Relaxed structures: P42/mnm RuO2(110) on Im-3m Li(100)

5 cells of RuO2(110) on 8 of Li(100), with [1-11] along [001]; the film is strained by −0.1% and −1.7% in the plane and +0.3% along its normal. The learned potential PET-MAD placed the film on the substrate, for up to three pairs of terminations. DFT then relaxed up to 6 Å on each side of the interface, with the rest of the substrate held and the rest of the film rigid, and the same atoms of each slab alone.

The interface (56 Li, 80 O and 40 Ru atoms), relaxed in r2SCAN+rVV10:
176
Lattice="6.9478 0 0 0 13.8955 0 0 0 35.84" pbc="T T F"
Li 0.001 0.014 6.501
Li 3.475 0.014 6.501
Li 0.001 3.488 6.501
Li 3.475 3.488 6.501
Li 0.001 6.961 6.501
Li 3.475 6.961 6.501
Li 0.001 10.435 6.501
Li 3.475 10.435 6.501
Li 1.738 1.748 8.35
Li 5.212 1.748 8.35
Li 1.738 5.222 8.35
Li 5.212 5.222 8.35
Li 1.738 8.696 8.35
Li 5.212 8.696 8.35
Li 1.738 12.17 8.35
Li 5.212 12.17 8.35
Li 0 0.004 10.027
Li 3.474 0.004 10.027
Li 0 3.478 10.027
Li 3.474 3.478 10.027
Li 0 6.952 10.027
Li 3.474 6.952 10.027
Li 0 10.426 10.027
Li 3.474 10.426 10.027
Li 1.737 1.737 11.713
Li 5.211 1.737 11.713
Li 1.737 5.211 11.713
Li 5.211 5.211 11.713
Li 1.737 8.685 11.713
Li 5.211 8.685 11.713
Li 1.737 12.159 11.713
Li 5.211 12.159 11.713
Li 0.03 10.412 13.134
Li 3.507 13.826 13.124
Li 3.538 3.357 13.162
Li 3.274 10.524 13.262
Li 6.841 7.043 13.742
Li 6.729 0.005 13.934
Li 0.584 3.039 14.059
Li 3.817 7.912 14.236
Li 2.339 5.541 14.619
Li 5.191 11.421 14.916
Li 5.21 4.46 15.211
Li 3.893 1.535 15.268
Li 1.268 9.571 15.343
Li 2.236 12.549 15.263
Li 6.017 8.893 16.724
Li 1.878 0.773 16.762
Li 5.784 2.353 16.779
Li 3.268 3.559 16.772
Li 0.192 5.162 16.782
Li 4.743 6.394 16.794
Li 1.463 7.55 16.817
Li 3.01 10.606 16.825
Li 0.428 11.686 16.809
Li 4.324 13.392 16.785
O 5.215 4.29 17.037
O 3.804 1.491 17.073
O 1.05 9.792 17.12
O 2.395 12.609 17.078
O 6.575 7.035 17.269
O 1.396 0.951 18.618
O 6.2 2.022 18.628
O 2.786 3.722 18.623
O 0.645 4.809 18.642
O 4.181 6.504 18.639
O 5.564 9.279 18.608
O 0.011 12.061 18.637
O 4.812 13.142 18.634
Ru 3.103 0.098 18.745
Ru 6.58 0.093 18.727
Ru 1.017 2.881 18.722
Ru 2.42 5.651 18.694
O 2.029 7.582 18.655
Ru 3.791 8.432 18.727
O 3.424 10.362 18.653
Ru 5.192 11.211 18.68
Ru 4.493 2.873 18.752
Ru 5.878 5.637 18.767
Ru 0.328 8.444 18.756
Ru 1.721 11.22 18.766
O 3.798 1.485 19.93
O 5.182 4.247 19.946
O 6.572 7.046 19.938
O 1.026 9.833 19.943
O 2.41 12.613 19.936
O 6.581 0.093 20.644
O 1.022 2.876 20.644
O 2.41 5.649 20.639
O 3.811 8.432 20.648
O 5.195 11.208 20.632
O 2.031 0.642 21.864
Ru 0.328 1.484 21.863
Ru 3.801 1.484 21.877
O 5.572 2.324 21.868
O 3.418 3.419 21.867
Ru 1.716 4.265 21.861
Ru 5.189 4.259 21.881
O 0.012 5.105 21.864
O 4.809 6.197 21.865
Ru 3.106 7.04 21.862
Ru 6.58 7.042 21.876
O 1.404 7.886 21.864
O 6.203 8.98 21.863
Ru 1.025 9.824 21.879
Ru 4.5 9.823 21.859
O 2.796 10.667 21.865
O 0.644 11.76 21.865
Ru 2.414 12.603 21.879
Ru 5.886 12.597 21.859
O 4.184 13.444 21.863
O 6.581 0.094 23.105
O 1.023 2.873 23.105
O 2.412 5.652 23.105
O 3.802 8.431 23.105
O 5.191 11.21 23.105
O 3.798 1.487 23.805
O 5.188 4.266 23.805
O 6.578 7.045 23.805
O 1.019 9.824 23.805
O 2.409 12.603 23.805
Ru 3.102 0.097 25.026
O 1.393 0.953 25.043
O 6.202 2.021 25.041
Ru 4.492 2.876 25.026
O 2.783 3.732 25.043
O 0.644 4.8 25.041
Ru 5.881 5.655 25.026
O 4.172 6.511 25.043
O 2.033 7.579 25.041
Ru 0.323 8.434 25.026
O 5.562 9.29 25.043
O 3.423 10.358 25.041
Ru 1.713 11.213 25.026
O 0.004 12.069 25.043
O 4.812 13.137 25.041
Ru 6.577 0.097 25.06
Ru 1.019 2.876 25.06
Ru 2.408 5.655 25.06
Ru 3.798 8.434 25.06
Ru 5.187 11.213 25.06
O 3.797 1.485 26.24
O 5.186 4.264 26.24
O 6.576 7.043 26.24
O 1.018 9.823 26.24
O 2.407 12.602 26.24
O 6.58 0.095 27.001
O 1.021 2.874 27.001
O 2.411 5.654 27.001
O 3.8 8.433 27.001
O 5.19 11.212 27.001
Ru 3.797 1.486 28.115
Ru 5.186 4.265 28.115
Ru 6.576 7.044 28.115
Ru 1.018 9.823 28.115
Ru 2.407 12.602 28.115
O 2.045 0.624 28.256
Ru 0.322 1.486 28.29
O 5.548 2.349 28.252
O 3.435 3.403 28.256
Ru 1.711 4.265 28.29
O 6.937 5.128 28.252
O 4.824 6.182 28.256
Ru 3.101 7.044 28.29
O 1.379 7.907 28.252
O 6.214 8.961 28.256
Ru 4.49 9.823 28.29
O 2.769 10.686 28.252
O 0.655 11.74 28.256
Ru 5.88 12.603 28.29
O 4.158 13.465 28.252
O 6.57 0.097 29.394
O 1.012 2.877 29.394
O 2.401 5.656 29.394
O 3.791 8.435 29.394
O 5.18 11.214 29.394

The strained slab of P42/mnm RuO2(110) alone (80 O and 40 Ru atoms), relaxed in r2SCAN+rVV10:
120
Lattice="6.9478 0 0 0 13.8955 0 0 0 25.6" pbc="T T F"
O 3.802 1.48 6.866
O 5.191 4.259 6.866
O 6.581 7.038 6.866
O 1.023 9.817 6.866
O 2.412 12.596 6.866
Ru 3.11 0.089 7.952
O 1.387 0.942 8.023
O 6.223 2.015 8.02
Ru 4.5 2.868 7.952
O 2.776 3.721 8.023
O 0.665 4.794 8.02
Ru 5.889 5.647 7.952
O 4.166 6.5 8.023
O 2.054 7.573 8.019
Ru 0.331 8.426 7.952
O 5.555 9.279 8.023
O 3.444 10.352 8.019
Ru 1.72 11.205 7.952
O 6.945 12.058 8.023
O 4.833 13.131 8.019
Ru 6.584 0.089 8.161
Ru 1.026 2.868 8.161
Ru 2.415 5.647 8.161
Ru 3.805 8.426 8.161
Ru 5.194 11.205 8.161
O 3.804 1.478 9.263
O 5.194 4.258 9.263
O 6.583 7.037 9.263
O 1.025 9.816 9.263
O 2.414 12.595 9.263
O 6.582 0.09 10.023
O 1.024 2.869 10.023
O 2.413 5.648 10.023
O 3.803 8.427 10.023
O 5.192 11.206 10.023
O 2.037 0.632 11.202
Ru 0.329 1.479 11.239
Ru 3.803 1.48 11.188
O 5.569 2.327 11.205
O 3.426 3.411 11.202
Ru 1.719 4.258 11.239
Ru 5.192 4.259 11.188
O 0.011 5.106 11.205
O 4.816 6.19 11.202
Ru 3.108 7.037 11.239
Ru 6.582 7.038 11.188
O 1.4 7.885 11.205
O 6.206 8.969 11.202
Ru 1.024 9.817 11.188
Ru 4.498 9.816 11.239
O 2.79 10.665 11.206
O 0.647 11.748 11.202
Ru 2.413 12.596 11.188
Ru 5.887 12.596 11.239
O 4.18 13.444 11.206
O 6.583 0.089 12.451
O 1.024 2.868 12.451
O 2.414 5.648 12.451
O 3.803 8.427 12.451
O 5.193 11.206 12.451
O 3.8 1.482 13.151
O 5.189 4.261 13.151
O 6.579 7.041 13.151
O 1.021 9.82 13.151
O 2.41 12.599 13.151
Ru 3.104 0.092 14.372
Ru 6.578 0.092 14.406
O 1.395 0.948 14.389
O 6.203 2.016 14.387
Ru 1.02 2.871 14.406
Ru 4.493 2.871 14.372
O 2.784 3.728 14.389
O 0.645 4.795 14.387
Ru 2.41 5.651 14.406
Ru 5.883 5.65 14.372
O 4.174 6.507 14.389
O 2.035 7.575 14.387
Ru 0.325 8.429 14.372
Ru 3.799 8.43 14.406
O 5.564 9.286 14.389
O 3.424 10.354 14.387
Ru 1.714 11.209 14.372
Ru 5.189 11.209 14.406
O 0.005 12.065 14.389
O 4.814 13.133 14.387
O 3.798 1.481 15.586
O 5.188 4.26 15.586
O 6.578 7.039 15.586
O 1.019 9.818 15.586
O 2.409 12.597 15.586
O 6.581 0.091 16.347
O 1.023 2.87 16.347
O 2.412 5.649 16.347
O 3.802 8.428 16.347
O 5.191 11.207 16.347
Ru 3.798 1.481 17.461
Ru 5.188 4.261 17.461
Ru 6.577 7.04 17.461
Ru 1.019 9.819 17.461
Ru 2.409 12.598 17.461
O 2.046 0.619 17.603
Ru 0.323 1.482 17.637
O 5.55 2.345 17.599
O 3.436 3.398 17.603
Ru 1.713 4.261 17.637
O 6.939 5.124 17.599
O 4.826 6.178 17.603
Ru 3.102 7.04 17.637
O 1.381 7.903 17.599
O 6.215 8.957 17.603
Ru 4.492 9.819 17.637
O 2.77 10.682 17.599
O 0.657 11.736 17.603
Ru 5.881 12.598 17.637
O 4.16 13.461 17.599
O 6.571 0.093 18.74
O 1.013 2.872 18.74
O 2.403 5.651 18.74
O 3.792 8.43 18.74
O 5.182 11.209 18.74
